Relaxed crystal structures

In6TeO12 (R-3), relaxed in HSE06:
{"group": "R-3", "cell": {"a": 9.466, "c": 9.002}, "sites": [["In", "18f", 0.0351, 0.2499, 0.6444], ["Te", "3a", 0, 0, 0], ["O", "18f", 0.0214, 0.2204, 0.396], ["O", "18f", 0.0236, 0.1816, 0.8843]]}

Ca3In2Si3O12 (Ia-3d), relaxed in HSE06:
{"group": "Ia-3d", "cell": {"a": 12.341}, "sites": [["Ca", "24c", 0.125, 0, 0.25], ["In", "16a", 0, 0, 0], ["Si", "24d", 0.375, 0, 0.25], ["O", "96h", 0.0404, 0.0521, 0.661]]}

Cd3In2Si3O12 (Ia-3d), relaxed in HSE06:
{"group": "Ia-3d", "cell": {"a": 12.289}, "sites": [["Cd", "24c", 0.125, 0, 0.25], ["In", "16a", 0, 0, 0], ["Si", "24d", 0.375, 0, 0.25], ["O", "96h", 0.0398, 0.0524, 0.661]]}

Mg3In2Si3O12 (Ia-3d), relaxed in HSE06:
{"group": "Ia-3d", "cell": {"a": 11.942}, "sites": [["Mg", "24c", 0.125, 0, 0.25], ["In", "16a", 0, 0, 0], ["Si", "24d", 0.375, 0, 0.25], ["O", "96h", 0.0357, 0.0582, 0.6633]]}

LaInSiO5 (C2/c), relaxed in HSE06:
{"group": "C2/c", "cell": {"a": 6.818, "b": 9.307, "c": 7.121, "beta": 110.64}, "sites": [["La", "4e", 0, 0.161, 0.25], ["In", "4b", 0.5, 0, 0.5], ["Si", "4e", 0, 0.1809, 0.75], ["O", "4e", 0.5, 0.0955, 0.75], ["O", "8f", 0.1589, 0.073, 0.918], ["O", "8f", 0.3841, 0.2175, 0.3677]]}
